Relaxed surfaces of Ga2Ti2O7 (I4/m)

Miller indices refer to the conventional cell with roughly a = 18.1 Å, c = 3.0 Å. A slab's termination, or an adsorbate's site, needn't be the most stable one. Unless it was free, the lattice is the bulk crystal's, which may come from another functional.

A (110) slab (8 Ga, 28 O and 8 Ti atoms), relaxed in r2SCAN with the first 18 atoms held:
44
Lattice="2.9903 0 0 1.4952 12.8787 0 0 0 28.204" pbc="T T F"
O 2.99 5.02 11.706
Ti 2.99 8.533 11.771
O 2.99 12.286 11.794
O 2.99 1.761 12.122
O 1.495 7.322 12.243
Ti 1.495 5.491 12.917
O 1.495 3.591 13.577
O 2.99 9.192 13.672
Ga 2.99 12.296 13.673
Ti 2.99 2.396 13.878
O 2.99 5.826 14.112
O 1.495 1.154 14.297
O 1.495 11.448 14.256
Ti 1.495 9.494 14.866
O 1.495 7.738 15.502
O 2.99 3.007 15.832
Ga 2.99 6.585 15.898
O 2.99 9.913 16.109
O 1.495 11.691 7.33
O 1.495 1.475 7.43
O 2.99 6.981 7.647
Ga 2.99 0.677 7.891
O 1.495 9.277 7.868
Ti 2.99 10.536 7.862
Ti 1.495 7.401 8.607
O 1.495 5.417 9.337
O 2.99 11.047 9.554
O 2.99 0.52 9.864
Ti 2.99 4.389 9.976
O 2.99 7.889 9.992
O 1.495 3.107 10.111
Ga 1.495 11.528 10.735
Ga 1.495 1.338 10.913
O 1.495 9.758 11.471
Ga 1.495 3.52 16.719
O 1.495 5.433 16.712
O 2.99 7.394 17.832
Ga 2.99 9.421 17.924
O 1.495 3.168 18.5
Ga 1.495 6.334 18.471
O 1.495 9.733 18.795
O 2.99 5.459 19.391
Ti 2.99 3.651 19.851
O 1.495 3.486 20.903

A (110) slab (8 Ga, 28 O and 8 Ti atoms), relaxed in r2SCAN with the first 16 atoms held:
44
Lattice="2.9903 0 0 1.4952 12.8787 0 0 0 26.4134" pbc="T T F"
Ti 1.495 7.387 11.114
O 1.495 5.557 11.787
O 2.99 11.118 11.908
O 2.99 0.593 12.236
Ti 2.99 4.346 12.259
O 2.99 7.859 12.324
O 1.495 3.151 12.593
Ga 1.495 11.514 13.061
Ga 1.495 1.365 13.353
O 1.495 9.728 13.82
O 2.99 5.02 14.089
Ti 2.99 8.533 14.155
O 2.99 12.286 14.177
O 2.99 1.761 14.505
O 1.495 7.322 14.627
Ti 1.495 5.491 15.3
O 1.495 7.491 7.467
O 2.99 2.919 8.064
Ga 2.99 6.326 8.147
Ga 1.495 9.148 8.097
O 2.99 10.161 8.076
O 1.495 5.19 8.265
Ti 1.495 3.403 9.003
O 1.495 1.495 9.8
O 1.495 11.854 9.775
O 2.99 7.09 9.909
Ti 2.99 10.694 10.133
O 1.495 9.341 10.165
Ga 2.99 0.765 10.382
O 2.99 3.819 10.42
O 2.99 9.06 15.993
Ga 2.99 12.114 16.031
O 1.495 3.538 16.249
Ti 2.99 2.185 16.28
O 2.99 5.789 16.504
O 1.495 1.024 16.639
O 1.495 11.383 16.614
Ti 1.495 9.476 17.41
O 1.495 7.689 18.148
O 2.99 2.717 18.337
Ga 1.495 3.731 18.316
Ga 2.99 6.552 18.267
O 2.99 9.959 18.349
O 1.495 5.388 18.946

A (100) slab (16 Ga, 56 O and 16 Ti atoms), relaxed in r2SCAN with the first 61 atoms held:
88
Lattice="2.9903 0 0 0 18.2132 0 0 0 35.605" pbc="T T F"
O 0 5.658 11.569
O 1.495 3.448 12.103
O 1.495 11.497 12.162
Ti 0 17.514 12.301
O 0 9.174 12.429
Ga 0 12.591 12.698
Ga 1.495 5.415 12.904
O 1.495 13.927 12.941
O 0 1.114 13.252
Ga 1.495 2.126 13.439
O 1.495 16.932 13.476
O 1.495 7.215 13.63
O 0 4.88 13.999
Ti 0 8.297 14.239
Ga 1.495 15.263 14.263
O 0 11.866 14.498
O 1.495 9.487 14.761
O 1.495 2.913 15.108
O 0 15.076 15.275
Ti 1.495 11.257 15.579
Ti 0 4.088 15.69
O 0 7.479 16.009
O 1.495 5.146 16.322
O 1.495 13.067 16.457
O 0 10.734 16.769
Ti 0 14.125 17.088
Ti 1.495 6.956 17.199
O 0 3.138 17.504
O 1.495 15.3 17.671
O 1.495 8.727 18.017
O 0 6.347 18.281
Ga 1.495 2.95 18.516
Ti 0 9.916 18.54
O 0 13.333 18.779
O 1.495 10.998 19.148
O 1.495 1.281 19.302
Ga 1.495 16.087 19.34
O 0 17.099 19.527
O 1.495 4.286 19.837
Ga 1.495 12.798 19.874
Ga 0 5.622 20.081
O 0 9.039 20.35
Ti 0 0.699 20.477
O 1.495 6.717 20.616
O 1.495 14.765 20.676
O 0 12.555 21.209
O 0 2.39 21.269
Ti 1.495 8.408 21.408
O 1.495 0.067 21.535
Ga 1.495 3.485 21.804
O 0 4.82 22.048
Ga 0 14.522 22.011
O 1.495 10.221 22.358
Ga 0 11.233 22.546
O 0 7.825 22.583
O 0 16.322 22.737
O 1.495 13.986 23.106
Ti 1.495 17.403 23.345
Ga 0 6.156 23.37
O 1.495 2.759 23.604
O 0 0.38 23.868
O 0 4.092 7.158
Ti 1.495 4.712 8.027
O 1.495 12.344 8.386
O 0 5.965 8.685
Ga 0 12.083 9.267
O 1.495 3.752 9.645
Ga 0 7.025 10.176
O 0 10.39 10.201
O 1.495 7.986 10.37
O 0 13.383 10.749
Ga 0 3.813 10.861
Ga 1.495 14.657 11.104
Ti 1.495 9.855 11.337
O 0 15.809 11.287
O 1.495 18.149 11.382
O 1.495 5.848 24.284
O 0 12.01 24.252
Ti 0 2.052 24.55
Ti 1.495 13.255 24.742
O 1.495 16.624 25.014
O 0 14.113 25.546
O 1.495 1.893 25.87
Ti 0 16.129 26.437
O 0 17.915 27.086
O 1.495 15.608 27.345
Ti 1.495 1.025 27.55
O 0 1.754 28.343

A (130) slab (16 Ga, 56 O and 16 Ti atoms), relaxed in r2SCAN with the first 34 atoms held:
88
Lattice="2.9903 0 0 1.4952 28.7975 0 0 0 26.0891" pbc="T T F"
Ti 1.495 24.994 10.942
O 2.99 0.603 11.129
Ti 1.495 9.417 11.089
O 1.495 19.164 11.096
O 1.495 26.849 11.159
Ga 2.99 28.056 11.32
O 2.99 10.62 11.353
Ti 2.99 12.615 11.613
O 2.99 14.553 11.829
Ti 1.495 15.847 11.949
Ga 2.99 2.288 11.96
O 2.99 24.729 12.146
O 2.99 17.066 12.184
Ga 2.99 19.003 12.303
O 2.99 21.122 12.442
O 1.495 12.379 12.832
O 1.495 2.431 12.98
O 1.495 9.088 13.11
O 2.99 27.937 13.257
O 1.495 19.194 13.647
Ga 1.495 21.314 13.786
O 1.495 15.587 13.943
O 1.495 23.251 13.905
Ga 2.99 9.231 14.129
Ti 2.99 24.47 14.14
O 1.495 25.764 14.26
Ti 1.495 27.702 14.476
O 2.99 0.899 14.736
Ga 1.495 12.26 14.769
O 2.99 13.468 14.93
Ti 1.495 2.102 15
O 2.99 10.916 14.96
O 2.99 21.152 14.994
Ti 2.99 15.323 15.147
O 1.495 26.428 7.352
O 1.495 16.241 7.551
O 2.99 8.112 7.736
O 2.99 11.673 7.72
O 2.99 4.069 8.134
Ga 2.99 9.798 8.243
O 2.99 14.034 8.313
Ga 2.99 26.476 8.271
Ti 1.495 12.777 8.429
Ti 2.99 16.072 8.594
O 1.495 1.841 8.806
O 2.99 18.223 8.805
Ga 2.99 0.726 9.124
Ga 2.99 6.921 9.117
Ti 1.495 3.812 9.152
O 2.99 28.187 9.248
O 1.495 10.14 9.27
Ti 1.495 19.303 9.311
O 1.495 5.934 9.432
O 2.99 20.632 9.368
O 2.99 25.149 9.686
O 1.495 16.014 10.033
O 1.495 12.723 10.25
O 2.99 3.465 10.579
O 2.99 8.243 10.635
O 1.495 22.922 10.594
Ga 2.99 21.95 10.715
Ga 1.495 18.366 15.374
O 2.99 3.276 15.454
O 2.99 8.054 15.51
O 2.99 17.394 15.495
O 2.99 27.594 15.839
O 2.99 24.302 16.056
O 1.495 15.167 16.403
O 1.495 5.585 16.657
O 1.495 19.684 16.721
O 1.495 1.379 16.819
O 1.495 12.13 16.841
Ti 2.99 21.013 16.778
Ti 1.495 7.707 16.937
Ga 2.99 4.598 16.972
Ga 2.99 10.793 16.965
O 1.495 9.678 17.283
O 1.495 22.094 17.284
Ti 1.495 24.244 17.495
Ti 2.99 27.54 17.66
Ga 2.99 1.721 17.846
Ga 1.495 13.841 17.818
O 1.495 26.282 17.776
O 2.99 7.45 17.955
O 2.99 3.407 18.353
O 1.495 28.643 18.369
O 2.99 24.075 18.538
O 2.99 13.888 18.737

A (350) slab (32 Ga, 112 O and 32 Ti atoms), relaxed in r2SCAN with the first 76 atoms held:
176
Lattice="2.9903 0 0 1.4952 53.1001 0 0 0 27.0302" pbc="T T F"
O 1.495 35.156 11.202
O 2.99 43.87 11.295
O 2.99 26.273 11.427
Ga 1.495 0.305 11.453
Ga 1.495 12.767 11.481
O 2.99 23.734 11.535
Ti 1.495 24.966 11.532
Ga 1.495 36.982 11.648
Ti 2.99 21.73 11.714
Ga 2.99 33.886 11.68
Ti 2.99 9.61 11.819
O 1.495 10.85 11.784
O 1.495 32.672 11.784
O 1.495 52.441 11.813
O 2.99 19.791 11.924
Ti 1.495 50.398 11.931
O 1.495 8.321 11.983
Ti 1.495 30.814 11.976
O 2.99 17.261 12.122
Ti 1.495 18.502 12.088
O 1.495 28.771 12.094
O 1.495 48.54 12.122
Ti 1.495 6.382 12.192
Ga 2.99 47.326 12.226
Ga 1.495 44.23 12.259
Ti 2.99 3.146 12.374
O 1.495 4.378 12.372
Ga 2.99 15.345 12.426
O 1.495 1.839 12.479
Ga 2.99 27.806 12.454
O 2.99 37.342 12.612
O 1.495 46.056 12.705
O 2.99 13.246 12.751
O 1.495 21.894 13.003
O 2.99 30.817 13.208
O 2.99 50.503 13.238
O 2.99 6.416 13.433
O 1.495 25.157 13.39
O 1.495 15.449 13.64
O 2.99 34.19 13.597
O 2.99 9.789 13.822
O 1.495 43.203 13.792
O 1.495 18.712 14.027
O 2.99 27.36 14.279
O 2.99 47.65 14.325
O 2.99 3.264 14.418
Ga 2.99 12.8 14.576
Ga 2.99 25.261 14.604
O 1.495 38.767 14.551
O 1.495 36.228 14.659
Ti 2.99 37.46 14.656
Ti 1.495 34.224 14.838
Ga 1.495 46.38 14.804
Ga 2.99 49.476 14.771
O 1.495 11.835 14.937
Ti 1.495 22.104 14.942
O 2.99 23.345 14.908
O 2.99 45.166 14.908
O 1.495 32.285 15.047
Ti 1.495 9.792 15.055
O 2.99 20.815 15.107
Ti 2.99 43.308 15.099
O 1.495 7.934 15.246
O 1.495 29.756 15.246
Ti 2.99 30.996 15.211
O 2.99 41.265 15.217
Ga 2.99 6.72 15.35
Ti 2.99 18.876 15.316
Ga 1.495 3.624 15.382
Ti 1.495 15.64 15.498
O 2.99 16.872 15.495
Ga 1.495 27.839 15.55
O 2.99 14.333 15.603
Ga 1.495 40.301 15.577
O 1.495 49.836 15.736
O 1.495 5.45 15.828
O 2.99 9.105 7.409
O 1.495 37.823 7.499
O 1.495 17.972 7.699
O 2.99 42.229 7.8
O 2.99 2.168 8.037
O 2.99 46.776 7.964
O 2.99 22.519 8.055
O 1.495 11.279 8.163
O 1.495 13.737 8.232
O 1.495 31.381 8.173
O 1.495 51.743 8.195
Ga 1.495 40.964 8.402
Ga 2.99 0.41 8.546
Ti 1.495 9.207 8.465
Ti 2.99 12.43 8.462
O 2.99 20.124 8.451
Ti 2.99 37.841 8.547
O 1.495 49.324 8.479
Ga 1.495 21.222 8.572
O 2.99 35.795 8.633
O 2.99 39.837 8.585
O 1.495 4.756 8.729
O 1.495 7.175 8.654
Ti 2.99 18.193 8.734
Ti 2.99 50.352 8.719
Ti 2.99 6.01 9.037
Ga 2.99 23.963 9.037
Ga 2.99 31.683 9.049
O 1.495 44.617 9.029
Ti 1.495 46.494 9.01
O 2.99 16.179 9.066
Ga 1.495 2.895 9.165
Ga 1.495 34.836 9.205
Ga 1.495 15.255 9.325
Ti 2.99 43.274 9.31
O 1.495 24.867 9.438
O 1.495 0.642 9.651
O 2.99 33.53 9.652
O 2.99 9.41 9.892
O 1.495 42.192 9.896
O 1.495 37.761 10.031
O 2.99 12.607 10.229
O 1.495 18.374 10.185
O 1.495 21.769 10.419
O 2.99 46.904 10.394
O 2.99 3.011 10.454
O 2.99 50.5 10.565
O 2.99 30.69 10.726
O 2.99 6.174 10.835
O 1.495 14.781 11.16
O 1.495 25.825 15.871
O 2.99 34.432 16.195
O 2.99 9.916 16.304
O 1.495 43.206 16.465
O 1.495 18.837 16.611
O 2.99 37.594 16.576
O 1.495 46.802 16.637
O 1.495 22.232 16.845
O 2.99 27.999 16.801
O 1.495 2.845 17
O 2.99 31.196 17.138
O 2.99 51.514 17.134
O 2.99 7.076 17.378
O 1.495 39.964 17.379
O 1.495 15.738 17.592
Ga 1.495 25.351 17.705
Ti 1.495 50.432 17.72
Ga 1.495 5.77 17.825
Ga 1.495 37.711 17.865
Ga 2.99 8.923 17.981
Ga 2.99 16.643 17.993
O 2.99 24.427 17.964
Ti 2.99 34.596 17.994
Ti 2.99 47.212 18.02
O 2.99 49.089 18.001
Ti 2.99 22.413 18.296
O 1.495 35.85 18.301
Ti 1.495 43.353 18.311
O 2.99 0.769 18.445
O 2.99 4.811 18.398
O 1.495 33.431 18.376
Ti 2.99 2.765 18.483
Ga 1.495 19.384 18.458
Ga 2.99 40.196 18.484
O 2.99 20.482 18.579
Ti 2.99 28.176 18.569
Ti 1.495 31.399 18.565
O 2.99 44.382 18.551
Ga 2.99 52.742 18.628
O 1.495 26.869 18.798
O 2.99 41.963 18.836
O 1.495 9.225 18.857
O 1.495 29.327 18.868
O 2.99 18.087 18.975
O 2.99 38.438 18.994
O 1.495 46.93 19.066
O 1.495 51.477 19.23
O 1.495 22.634 19.332
O 1.495 2.783 19.531
O 2.99 31.501 19.621
